Relaxed structures from a DFT study of interstitial H near the interface of Al2O3 on Al0.25Ga0.75N(0001)

They can include metastable forms and reference structures, such as a clean host or a free molecule. Learned potentials proposed many of the starting structures, and made any amorphous part.

A periodic cell (Al71Ga56H5N75O79, charge -1), relaxed in r2SCAN:
286
Lattice="11.4785 0 0 -0.4415 11.47 0 -0.3357 -0.4538 23.5157" pbc="T T T"
N 3.487 0.893 -0.001
N 5.574 3.184 0.019
N 8.718 2.407 0.141
N 2.526 4.012 0.11
N 10.943 4.802 0.114
N 7.84 5.5 0.064
N 0.796 10.095 0.051
N 0.344 1.686 0.182
N 4.711 6.29 0.194
N 6.92 8.596 0.176
N 3.946 9.329 0.242
N 6.537 0.169 0.296
N 1.725 7.087 0.266
N 10.038 7.851 0.328
N 9.115 10.923 0.322
Al 5.173 1.462 0.716
Ga 2.169 2.189 0.705
Ga 7.343 3.725 0.695
Ga 10.469 3.011 0.752
Ga 4.319 4.465 0.77
Ga 1.215 5.262 0.807
Ga 9.565 6.008 0.819
Ga 6.535 6.771 0.788
Al 3.48 7.569 0.833
Ga 2.562 10.628 0.751
Ga 10.957 11.343 0.813
Al 8.286 0.725 0.869
Ga 0.352 8.363 0.862
Ga 8.661 9.097 0.909
Al 5.664 9.84 0.851
N 5.168 1.395 2.645
N 8.253 0.692 2.735
N 2.132 2.188 2.662
N 10.506 2.978 2.7
N 7.384 3.73 2.688
N 4.312 4.484 2.724
N 6.515 6.808 2.738
N 3.386 7.54 2.707
N 5.658 9.897 2.725
N 2.553 10.674 2.696
N 1.228 5.31 2.753
N 9.602 6.023 2.768
N 0.391 8.32 2.798
N 8.715 9.098 2.82
N 10.954 11.374 2.751
Al 6.512 0.19 3.319
Al 3.424 0.952 3.303
Ga 5.627 3.177 3.346
Ga 2.539 3.981 3.342
Ga 3.863 9.35 3.32
Ga 0.359 1.706 3.354
Ga 8.726 2.48 3.356
Ga 10.941 4.753 3.384
Ga 7.819 5.508 3.368
Ga 4.744 6.279 3.356
Al 1.675 7.049 3.376
Ga 10.064 7.819 3.394
Ga 6.936 8.596 3.432
Ga 0.83 10.13 3.426
Ga 9.165 10.899 3.399
N 6.594 0.194 5.183
N 3.326 0.971 5.17
N 3.823 9.299 5.23
N 0.289 1.735 5.31
N 8.781 2.491 5.312
N 5.63 3.172 5.298
N 2.529 3.999 5.294
N 10.917 4.713 5.343
N 7.801 5.546 5.319
N 4.795 6.29 5.311
N 1.647 7.033 5.273
N 10.036 7.852 5.342
N 9.196 10.841 5.349
N 6.971 8.58 5.375
N 0.884 10.148 5.367
Ga 8.3 0.685 5.913
Ga 5.133 1.307 5.935
Ga 2.078 2.211 5.926
Al 10.492 2.967 5.948
Ga 7.39 3.723 5.918
Ga 4.322 4.48 5.891
Ga 9.598 6.037 5.92
Al 6.521 6.821 5.912
Ga 3.422 7.557 5.901
Ga 0.363 8.357 5.94
Al 8.72 9.096 5.934
Ga 5.549 9.939 5.941
Ga -0.058 -0.084 5.962
Ga 1.211 5.265 5.95
Al 2.696 10.683 5.962
H 4.266 11.155 6.545
N 4.265 4.509 7.839
N 6.534 6.805 7.804
N 8.757 9.1 7.835
N -0.069 -0.044 7.927
N 8.279 0.711 7.884
N 5.165 1.497 7.915
N 2.054 2.233 7.921
N 10.494 2.91 7.863
N 7.441 3.708 7.878
N 1.248 5.231 7.932
N 9.616 6.017 7.866
N 3.429 7.631 7.867
N 0.342 8.316 7.894
N 5.609 9.849 7.917
N 2.519 10.598 7.891
Ga 4.754 6.31 8.411
Ga 6.488 0.196 8.504
Ga 3.398 0.921 8.515
Al 0.33 1.693 8.538
Al 8.742 2.451 8.462
Ga 5.629 3.262 8.456
Al 2.572 3.972 8.476
Ga 10.905 4.724 8.502
Ga 7.84 5.526 8.465
Ga 1.679 7.061 8.504
Ga 10.058 7.797 8.504
Ga 6.972 8.611 8.451
Al 3.852 9.39 8.482
Ga 9.186 10.893 8.496
Ga 0.788 10.097 8.553
N 4.766 6.288 10.339
N 8.775 2.473 10.352
N 5.607 3.29 10.401
N 2.652 3.986 10.394
N 7.814 5.541 10.421
N 6.947 8.693 10.396
N 3.852 9.417 10.388
N 6.462 0.21 10.481
N 3.364 0.898 10.5
N 0.301 1.688 10.498
N 10.875 4.701 10.481
N 1.692 7.034 10.488
N 10.062 7.762 10.46
N 0.838 10.048 10.528
N 9.21 10.889 10.453
Ga 7.408 3.723 10.923
Ga 1.234 5.205 10.887
Ga 5.123 1.524 11.025
Al 10.457 2.935 11.043
Al 4.381 4.574 10.99
Ga 6.504 6.866 10.962
Ga 3.493 7.603 10.979
Ga 8.75 9.111 11.002
Al 5.599 9.908 10.988
Ga 8.278 0.69 11.066
Ga 2.083 2.235 11.063
Ga 0.338 8.261 11.147
Al 2.547 10.605 11.117
Ga -0.067 -0.176 11.189
Ga 9.54 6.013 11.17
H 8.329 0.716 12.602
O 1.16 4.997 12.723
O 6.596 7.325 12.739
O 5.349 9.896 12.735
O 7.343 3.378 12.763
O 4.736 4.771 12.755
O 3.869 7.477 12.788
O 9.068 8.965 12.831
O 4.738 2.032 12.861
O 10.411 2.979 12.875
O 2.595 10.793 12.923
O 1.871 2.43 12.994
O 9.008 6.111 13.011
O -0.253 10.742 13.005
O 0.232 7.885 13.059
Al 5.693 3.399 13.624
Al 8.158 7.646 13.556
Al 8.768 2.851 13.747
Al 0.52 3.564 13.667
Al 5.322 8.282 13.697
Al 3.982 6.031 13.81
Al 0.832 6.379 13.783
Al 4.18 10.725 13.826
Al 10.574 9.203 13.946
Al 3.321 2.179 13.989
Al 1.143 11.171 14.191
O 8.684 1.287 14.635
O -0.366 5.363 14.606
O 2.398 6.175 14.661
O 5.537 0.399 14.821
O 4.137 3.559 14.848
Al 9.331 5.705 14.796
O 6.964 8.558 14.76
O 5.097 6.768 14.929
O 4.244 9.301 14.869
O 3.084 0.718 15.015
O 9.595 7.602 14.994
O 0.433 0.815 15.061
O 6.674 2.917 15.095
O 9.027 3.951 15.058
O 0.755 9.667 15.13
O 9.474 10.196 15.127
Al 10.164 0.45 15.261
Al 7.036 1.092 15.439
O 0.858 3.363 15.404
O 7.521 5.85 15.529
Al 8 9.545 15.847
Al 6.507 7.233 16.014
Al 7.495 4.139 16.185
Al -0.118 4.745 16.333
Al 4.498 0.763 16.356
Al 2.348 6.357 16.429
O 7.259 11.012 16.412
Al 0.553 1.933 16.554
Al 4.35 3.875 16.589
Al 4.027 9.033 16.559
O 2.51 8.107 16.738
O 10.307 1.28 16.787
O 9.743 5.696 16.823
Al 0.99 9.128 16.777
O 0.736 6.142 16.894
Al 9.647 7.479 16.907
O 6.142 1.343 17.042
O 7.984 8.172 16.986
O 3.814 2.281 17.14
O 5.929 4.43 17.236
O 5.31 7.953 17.224
O 3.267 5.126 17.294
O 10.808 8.785 17.3
O 3.946 10.666 17.296
O -0.213 3.412 17.549
O 8.485 3.705 17.669
Al 7.156 0.294 17.935
O 1.503 1.326 17.991
Al 9.607 2.389 17.953
O 1.569 9.817 18.364
Al 9.075 5.254 18.557
O 8.48 1.114 18.653
Al 3.276 2.247 18.825
O 9.722 7.132 18.866
Al 5.065 7.586 18.946
Al 10.268 9.206 18.978
Al 1.514 -0.076 19.101
Al 5.89 4.553 19.061
O 5.895 10.709 19.089
O 2.1 3.599 19.205
Al 2.922 5.228 19.242
O 8.672 10.026 19.195
Al 4.077 10.576 19.214
O -0.639 10.923 19.182
Al 0.272 3.371 19.334
O 4.646 5.924 19.303
O 3.74 8.735 19.257
O 1.686 6.569 19.36
O 3.397 0.534 19.466
O 10.553 2.066 19.483
O 4.787 3.197 19.531
O 10.641 4.853 19.485
Al 1.943 8.373 19.523
Al 9.84 0.394 19.561
O 7.528 5.133 19.572
Al -0.184 6.58 19.69
Al 7.103 9.605 19.718
O 6.498 8.011 19.8
O 0.119 8.433 19.948
O 1.577 -0.339 21.013
O 6.709 1.997 21.204
O 0.538 3.536 21.213
O 3.039 5.045 21.167
O 3.977 10.533 21.182
O 9.284 0.526 21.285
O 2.045 8.594 21.34
O 3.392 2.211 21.413
Al 5.222 2.855 21.427
O 5.791 4.683 21.409
Al 3.175 0.382 21.548
O 8.929 3.771 21.464
Al 7.587 5.051 21.519
O 10.812 6.291 21.454
O 7.228 9.679 21.488
O 8.016 6.846 21.6
O 4.818 7.561 21.584
O 10.011 9.196 21.604
Al 0.468 9.522 21.626
Al 10.585 4.469 21.722
Al 8.325 2.041 21.765
Al 2.231 3.564 21.751
Al 4.464 5.814 21.849
Al 6.621 7.993 21.755
Al 3.667 8.925 21.901
Al 9.624 7.462 22.019
Al 8.741 10.395 22.025
H -0.011 1.203 22.677
H 6.231 -0.303 22.787
H 1.341 6.655 22.762

A periodic cell (Al71Ga56H5N75O79, charge -1), relaxed in r2SCAN:
286
Lattice="11.4785 0 0 -0.4415 11.47 0 -0.3357 -0.4538 23.5157" pbc="T T T"
N 3.49 0.88 0.008
N 5.577 3.172 0.023
N 8.716 2.395 0.138
N 2.527 3.996 0.11
N 10.942 4.795 0.1
N 7.833 5.492 0.051
N 0.8 10.083 0.052
N 0.351 1.675 0.177
N 4.705 6.292 0.193
N 6.913 8.593 0.18
N 6.532 0.163 0.319
N 1.732 7.08 0.265
N 10.036 7.849 0.313
N 3.944 9.326 0.257
N 9.103 10.921 0.321
Al 5.169 1.456 0.733
Ga 2.176 2.174 0.716
Ga 10.471 3.002 0.739
Ga 7.349 3.716 0.693
Ga 4.324 4.462 0.757
Ga 1.216 5.253 0.795
Ga 9.56 6.005 0.795
Ga 6.532 6.762 0.78
Ga 2.56 10.622 0.767
Ga 10.95 11.329 0.794
Al 8.28 0.722 0.888
Al 3.478 7.569 0.851
Ga 0.352 8.345 0.855
Ga 8.661 9.091 0.9
Al 5.66 9.836 0.868
N 5.163 1.392 2.674
N 2.149 2.161 2.676
N 10.515 2.964 2.679
N 7.403 3.72 2.686
N 4.331 4.489 2.701
N 1.235 5.296 2.734
N 9.588 6.025 2.731
N 6.513 6.799 2.73
N 3.385 7.553 2.735
N 2.544 10.667 2.723
N 10.939 11.344 2.723
N 8.237 0.688 2.764
N 0.388 8.291 2.792
N 8.713 9.089 2.811
N 5.652 9.893 2.752
Ga 0.358 1.675 3.327
Ga 5.642 3.191 3.327
Ga 2.558 3.972 3.318
Ga 10.93 4.755 3.348
Al 6.498 0.187 3.351
Al 3.429 0.936 3.356
Ga 8.754 2.479 3.383
Ga 7.823 5.501 3.359
Ga 4.745 6.279 3.355
Al 1.671 7.021 3.396
Ga 10.058 7.804 3.383
Ga 6.943 8.577 3.41
Ga 3.858 9.36 3.358
Ga 0.801 10.102 3.401
Ga 9.156 10.888 3.395
N 6.52 0.183 5.249
N 0.291 1.625 5.243
N 2.619 3.986 5.233
N 3.384 0.907 5.267
N 8.84 2.488 5.338
N 5.672 3.207 5.283
N 10.85 4.77 5.261
N 7.786 5.547 5.31
N 4.794 6.322 5.31
N 1.651 6.988 5.29
N 10.02 7.852 5.331
N 3.829 9.381 5.307
N 0.825 10.094 5.344
N 9.152 10.826 5.345
N 6.979 8.56 5.36
Ga 11.381 -0.115 5.945
Ga 8.298 0.701 5.927
Ga 5.155 1.43 5.902
Ga 7.448 3.721 5.921
Ga 4.34 4.503 5.878
Ga 9.581 6.04 5.904
Al 6.518 6.806 5.912
Ga 3.403 7.563 5.917
Ga 0.35 8.291 5.937
Al 8.722 9.086 5.933
Ga 5.624 9.871 5.915
Al 2.54 10.64 5.926
Ga 2.01 2.259 5.971
Al 10.651 2.997 5.991
Ga 1.182 5.123 5.98
H 0.754 3.471 6.584
N 4.263 4.487 7.83
N 6.529 6.801 7.803
N 8.748 9.091 7.833
N 2.567 10.594 7.832
N -0.062 -0.055 7.917
N 8.279 0.695 7.893
N 5.164 1.437 7.86
N 10.455 2.882 7.93
N 7.431 3.693 7.883
N 9.616 6.004 7.86
N 3.433 7.62 7.876
N 0.342 8.316 7.893
N 5.582 9.868 7.868
N 2.084 2.191 7.984
N 1.259 5.258 7.994
Ga 5.62 3.23 8.437
Ga 4.75 6.289 8.412
Ga 6.958 8.611 8.44
Ga 6.501 0.184 8.499
Ga 3.406 0.903 8.523
Al 8.729 2.435 8.485
Al 2.563 3.96 8.488
Ga 10.909 4.705 8.511
Ga 7.84 5.515 8.465
Ga 1.678 7.062 8.521
Ga 10.056 7.783 8.503
Al 3.854 9.369 8.471
Ga 0.803 10.095 8.531
Ga 9.194 10.882 8.498
Al 0.329 1.686 8.553
N 4.764 6.273 10.338
N 8.759 2.452 10.378
N 5.599 3.265 10.384
N 2.654 3.975 10.408
N 7.809 5.531 10.422
N 6.935 8.69 10.379
N 3.854 9.407 10.375
N 6.458 0.195 10.469
N 3.376 0.875 10.505
N 0.3 1.672 10.513
N 10.868 4.693 10.496
N 1.692 7.035 10.509
N 10.059 7.753 10.458
N 0.848 10.044 10.508
N 9.212 10.878 10.451
Ga 7.398 3.711 10.924
Ga 1.231 5.198 10.885
Ga 5.126 1.507 11.034
Al 10.451 2.923 11.044
Al 4.379 4.557 10.989
Ga 6.5 6.858 10.955
Ga 3.493 7.592 10.979
Ga 8.746 9.101 10.996
Al 5.593 9.9 10.989
Ga 8.272 0.669 11.077
Ga 2.087 2.218 11.058
Ga 0.336 8.257 11.147
Al 2.552 10.59 11.12
Ga -0.063 -0.187 11.185
Ga 9.538 6.002 11.174
H 8.29 0.646 12.613
O 1.161 4.983 12.726
O 6.594 7.33 12.729
O 5.34 9.893 12.734
O 7.338 3.372 12.766
O 4.741 4.761 12.754
O 3.871 7.471 12.787
O 9.061 8.958 12.825
O 4.743 2.022 12.863
O 10.409 2.968 12.88
O 2.591 10.774 12.924
O 1.876 2.413 12.993
O 9 6.104 13.014
O -0.248 10.722 12.996
O 0.226 7.877 13.059
Al 5.693 3.391 13.63
Al 8.153 7.641 13.553
Al 8.768 2.852 13.75
Al 0.525 3.545 13.66
Al 5.319 8.277 13.696
Al 3.982 6.022 13.807
Al 0.831 6.369 13.78
Al 4.173 10.72 13.832
Al 10.569 9.19 13.944
Al 3.324 2.167 13.989
Al 1.141 11.157 14.187
O 8.685 1.283 14.628
O -0.369 5.367 14.61
O 2.398 6.168 14.66
O 5.542 0.39 14.822
O 4.138 3.549 14.847
Al 9.329 5.703 14.798
O 6.961 8.552 14.758
O 5.098 6.76 14.925
O 4.243 9.293 14.871
O 3.092 0.701 15.009
O 9.589 7.602 14.994
O 0.435 0.805 15.055
O 6.675 2.911 15.099
O 9.027 3.949 15.062
O 0.753 9.657 15.13
O 9.473 10.191 15.12
Al 10.164 0.445 15.254
Al 7.039 1.086 15.438
O 0.856 3.355 15.399
O 7.52 5.844 15.532
Al 8 9.538 15.843
Al 6.505 7.227 16.013
Al 7.495 4.134 16.188
Al -0.12 4.739 16.33
Al 4.503 0.754 16.357
Al 2.347 6.348 16.428
O 7.263 11.006 16.41
Al 0.552 1.926 16.549
Al 4.35 3.867 16.589
Al 4.025 9.025 16.561
O 2.508 8.098 16.739
O 10.307 1.274 16.781
O 9.741 5.693 16.826
Al 0.988 9.12 16.778
O 0.737 6.129 16.902
Al 9.642 7.475 16.91
O 6.144 1.335 17.043
O 7.981 8.169 16.987
O 3.814 2.272 17.135
O 5.929 4.423 17.238
O 5.307 7.943 17.223
O 3.268 5.118 17.293
O 10.806 8.778 17.302
O 3.947 10.658 17.297
O -0.213 3.405 17.546
O 8.485 3.699 17.671
Al 7.158 0.286 17.934
Al 9.608 2.382 17.949
O 1.504 1.317 17.986
O 1.568 9.809 18.365
O 8.482 1.107 18.649
Al 9.073 5.247 18.558
Al 3.275 2.238 18.82
O 9.721 7.127 18.869
Al 5.063 7.579 18.945
Al 10.269 9.2 18.981
Al 1.516 -0.083 19.1
Al 5.885 4.546 19.063
O 5.895 10.702 19.087
O 2.1 3.59 19.2
Al 2.92 5.219 19.242
O 8.672 10.02 19.194
Al 4.078 10.569 19.215
O -0.638 10.917 19.183
Al 0.273 3.363 19.33
O 4.642 5.918 19.305
O 3.739 8.73 19.254
O 1.687 6.562 19.361
O 3.396 0.525 19.464
O 10.555 2.058 19.479
O 4.783 3.189 19.528
O 10.64 4.844 19.485
Al 1.945 8.366 19.525
Al 9.841 0.387 19.559
O 7.525 5.128 19.572
Al -0.182 6.573 19.687
Al 7.102 9.597 19.716
O 6.494 8.003 19.8
O 0.121 8.427 19.951
O 1.578 -0.346 21.015
O 6.705 1.988 21.199
O 0.539 3.526 21.208
O 3.035 5.034 21.167
O 3.978 10.526 21.186
O 9.281 0.522 21.282
O 2.048 8.587 21.342
O 3.393 2.199 21.416
Al 5.22 2.844 21.426
O 5.783 4.675 21.406
O 10.81 6.286 21.449
O 8.924 3.762 21.459
Al 7.581 5.044 21.516
O 7.223 9.674 21.486
Al 3.177 0.372 21.554
O 8.011 6.842 21.598
O 4.814 7.558 21.587
O 10.008 9.198 21.601
Al 0.47 9.515 21.627
Al 10.583 4.462 21.709
Al 8.321 2.033 21.763
Al 2.229 3.551 21.752
Al 4.458 5.811 21.846
Al 6.616 7.99 21.756
Al 3.665 8.921 21.912
Al 9.622 7.46 22.006
Al 8.733 10.393 22.023
H 0.011 1.196 22.671
H 6.227 -0.309 22.809
H 1.364 6.655 22.761

A periodic cell (Al71Ga56H5N75O79, net moment 1 μB), relaxed in r2SCAN:
286
Lattice="11.4785 0 0 -0.4415 11.47 0 -0.3357 -0.4538 23.5157" pbc="T T T"
N 3.488 0.886 0.009
N 5.573 3.179 0.032
N 8.716 2.398 0.145
N 2.525 4 0.117
N 10.944 4.797 0.108
N 7.839 5.495 0.063
N 0.796 10.089 0.055
N 0.35 1.683 0.188
N 4.707 6.29 0.202
N 6.916 8.593 0.183
N 6.533 0.162 0.31
N 1.732 7.079 0.273
N 10.034 7.844 0.322
N 3.944 9.327 0.251
N 9.108 10.921 0.325
Al 5.173 1.459 0.717
Ga 2.177 2.179 0.714
Ga 10.468 3.008 0.74
Ga 7.344 3.72 0.683
Ga 4.317 4.464 0.764
Ga 1.215 5.253 0.801
Ga 9.565 6 0.806
Ga 6.535 6.763 0.779
Al 3.482 7.573 0.844
Ga 0.35 8.349 0.843
Ga 2.561 10.622 0.751
Ga 10.951 11.339 0.797
Al 8.279 0.719 0.876
Ga 8.662 9.092 0.897
Al 5.66 9.836 0.858
N 5.172 1.394 2.659
N 2.147 2.167 2.688
N 10.505 2.972 2.693
N 7.391 3.727 2.683
N 4.308 4.489 2.725
N 6.515 6.798 2.735
N 3.39 7.559 2.732
N 5.653 9.893 2.745
N 2.546 10.667 2.711
N 10.942 11.37 2.74
N 8.235 0.683 2.755
N 1.233 5.3 2.755
N 9.604 6.013 2.76
N 0.386 8.299 2.783
N 8.718 9.09 2.814
Al 6.498 0.184 3.336
Al 3.443 0.933 3.315
Ga 0.357 1.7 3.336
Ga 8.728 2.476 3.349
Ga 5.633 3.193 3.315
Ga 2.541 3.971 3.34
Ga 3.86 9.366 3.348
Ga 10.943 4.745 3.376
Ga 7.825 5.502 3.355
Ga 4.745 6.283 3.35
Al 1.676 7.041 3.372
Ga 10.062 7.805 3.378
Ga 6.944 8.58 3.404
Ga 0.801 10.109 3.377
Ga 9.159 10.892 3.388
N 6.522 0.177 5.238
N 3.433 0.902 5.222
N 0.29 1.735 5.287
N 8.776 2.477 5.31
N 5.643 3.217 5.276
N 2.538 3.968 5.296
N 10.921 4.707 5.338
N 7.805 5.544 5.31
N 4.789 6.314 5.309
N 1.661 7.027 5.271
N 10.026 7.835 5.33
N 3.829 9.392 5.301
N 0.815 10.097 5.316
N 9.17 10.838 5.343
N 6.983 8.562 5.356
Ga 8.284 0.679 5.922
Ga 5.182 1.432 5.896
Ga 2.092 2.175 5.938
Al 10.495 2.961 5.942
Ga 7.411 3.734 5.915
Ga 4.314 4.504 5.887
Ga 1.219 5.248 5.948
Ga 9.6 6.024 5.918
Al 6.525 6.805 5.907
Ga 3.423 7.583 5.913
Ga 0.34 8.314 5.931
Al 8.73 9.085 5.928
Ga 5.625 9.869 5.912
Al 2.534 10.646 5.922
Ga -0.086 -0.082 5.951
H 1.7 0.414 6.754
N 4.271 4.496 7.831
N 6.533 6.806 7.796
N 8.751 9.095 7.825
N 2.577 10.595 7.846
N -0.075 -0.056 7.936
N 8.281 0.706 7.884
N 5.158 1.445 7.851
N 2.06 2.246 7.948
N 10.497 2.903 7.857
N 7.438 3.698 7.87
N 1.25 5.228 7.927
N 9.617 6.011 7.862
N 3.433 7.62 7.869
N 0.346 8.314 7.884
N 5.587 9.873 7.863
Ga 5.628 3.235 8.438
Ga 4.76 6.297 8.413
Ga 6.962 8.614 8.44
Ga 6.499 0.191 8.501
Ga 3.4 0.925 8.524
Al 8.748 2.447 8.463
Al 2.576 3.983 8.486
Ga 10.906 4.719 8.504
Ga 7.84 5.522 8.467
Ga 1.678 7.054 8.506
Ga 10.056 7.791 8.506
Al 3.867 9.366 8.478
Ga 0.804 10.087 8.547
Ga 9.179 10.879 8.506
Al 0.326 1.692 8.552
N 8.777 2.465 10.349
N 4.769 6.279 10.334
N 5.604 3.27 10.377
N 2.656 3.985 10.396
N 7.813 5.535 10.417
N 6.939 8.696 10.376
N 3.858 9.411 10.375
N 6.459 0.204 10.465
N 3.369 0.89 10.491
N 0.302 1.682 10.5
N 10.876 4.695 10.478
N 1.693 7.03 10.482
N 10.062 7.758 10.455
N 0.85 10.044 10.51
N 9.21 10.882 10.453
Ga 7.406 3.714 10.918
Ga 1.234 5.202 10.892
Ga 5.126 1.515 11.035
Al 10.457 2.931 11.049
Al 4.386 4.564 10.988
Ga 6.504 6.863 10.96
Ga 3.495 7.595 10.978
Ga 8.747 9.104 11.004
Al 5.598 9.906 10.993
Ga 8.277 0.684 11.068
Ga 2.085 2.233 11.068
Ga 0.339 8.255 11.148
Al 2.554 10.597 11.117
Ga -0.063 -0.184 11.189
Ga 9.54 6.008 11.174
H 8.305 0.691 12.602
O 4.747 4.766 12.748
O 1.165 4.993 12.722
O 6.601 7.337 12.727
O 5.343 9.901 12.733
O 7.341 3.367 12.753
O 3.874 7.474 12.781
O 9.069 8.957 12.826
O 4.737 2.027 12.854
O 10.408 2.977 12.875
O 2.595 10.783 12.914
O 1.872 2.427 12.99
O 9.007 6.104 13.008
O -0.245 10.727 12.993
O 0.235 7.876 13.05
Al 5.695 3.392 13.627
Al 8.16 7.641 13.559
Al 0.516 3.566 13.672
Al 5.325 8.284 13.699
Al 8.764 2.849 13.751
Al 3.989 6.026 13.806
Al 0.838 6.375 13.786
Al 4.174 10.728 13.833
Al 3.32 2.173 13.989
Al 10.575 9.191 13.951
Al 1.143 11.159 14.189
O 8.69 1.279 14.625
O -0.361 5.349 14.598
O 2.406 6.17 14.657
O 5.546 0.398 14.818
O 4.143 3.552 14.841
Al 9.337 5.699 14.797
O 6.967 8.556 14.757
O 5.105 6.767 14.92
O 4.246 9.3 14.868
O 3.095 0.699 15.001
O 9.604 7.597 14.987
O 0.439 0.805 15.059
O 6.686 2.912 15.088
O 9.031 3.947 15.058
O 0.753 9.653 15.123
O 9.476 10.191 15.121
Al 10.168 0.445 15.26
Al 7.045 1.086 15.439
O 0.866 3.355 15.404
O 7.526 5.848 15.522
Al 8.002 9.543 15.847
Al 6.512 7.23 16.013
Al 7.499 4.136 16.183
Al -0.113 4.741 16.333
Al 4.51 0.758 16.356
Al 2.354 6.355 16.426
O 7.266 11.01 16.414
Al 0.555 1.929 16.554
Al 4.35 3.871 16.585
Al 4.031 9.031 16.559
O 2.515 8.104 16.736
O 10.31 1.28 16.783
O 9.748 5.691 16.819
Al 0.991 9.119 16.775
O 0.737 6.146 16.881
Al 9.651 7.473 16.907
O 6.148 1.342 17.04
O 7.989 8.166 16.982
O 3.815 2.275 17.129
O 5.93 4.427 17.228
O 5.312 7.947 17.222
O 3.267 5.12 17.293
O 10.808 8.781 17.299
O 3.951 10.663 17.297
O -0.208 3.41 17.551
O 8.486 3.703 17.669
Al 7.159 0.293 17.937
O 1.511 1.324 17.992
Al 9.609 2.385 17.953
O 1.569 9.811 18.363
Al 9.076 5.249 18.557
O 8.483 1.111 18.654
Al 3.266 2.237 18.81
O 9.724 7.122 18.864
Al 5.065 7.581 18.943
Al 10.271 9.207 18.975
Al 1.517 -0.082 19.101
Al 5.887 4.547 19.051
O 5.896 10.707 19.09
O 2.101 3.593 19.208
Al 2.922 5.223 19.243
O 8.675 10.021 19.203
Al 4.08 10.572 19.215
O -0.636 10.922 19.18
Al 0.275 3.364 19.335
O 4.645 5.919 19.305
O 3.741 8.731 19.261
O 1.684 6.564 19.358
O 3.397 0.529 19.47
O 10.555 2.061 19.482
O 4.784 3.192 19.526
O 10.639 4.844 19.495
Al 1.944 8.368 19.523
Al 9.842 0.391 19.562
O 7.524 5.127 19.572
Al -0.183 6.576 19.691
Al 7.103 9.602 19.72
O 6.494 8.008 19.803
O 0.118 8.431 19.951
O 1.577 -0.344 21.017
O 6.703 1.988 21.212
O 0.539 3.525 21.217
O 3.035 5.04 21.172
O 3.979 10.529 21.189
O 9.285 0.524 21.288
O 2.044 8.587 21.344
O 3.396 2.205 21.424
Al 5.218 2.85 21.414
O 5.785 4.676 21.417
Al 3.177 0.377 21.545
O 8.924 3.764 21.467
Al 7.582 5.045 21.51
O 10.813 6.289 21.456
O 7.224 9.675 21.492
O 8.011 6.841 21.602
O 4.816 7.556 21.593
O 10.011 9.195 21.613
Al 0.467 9.516 21.622
Al 10.583 4.465 21.707
Al 8.322 2.034 21.763
Al 2.231 3.555 21.752
Al 4.46 5.81 21.85
Al 6.617 7.99 21.753
Al 3.666 8.921 21.902
Al 9.621 7.458 22.011
Al 8.737 10.392 22.023
H 0.009 1.207 22.682
H 6.227 -0.313 22.799
H 1.364 6.645 22.767
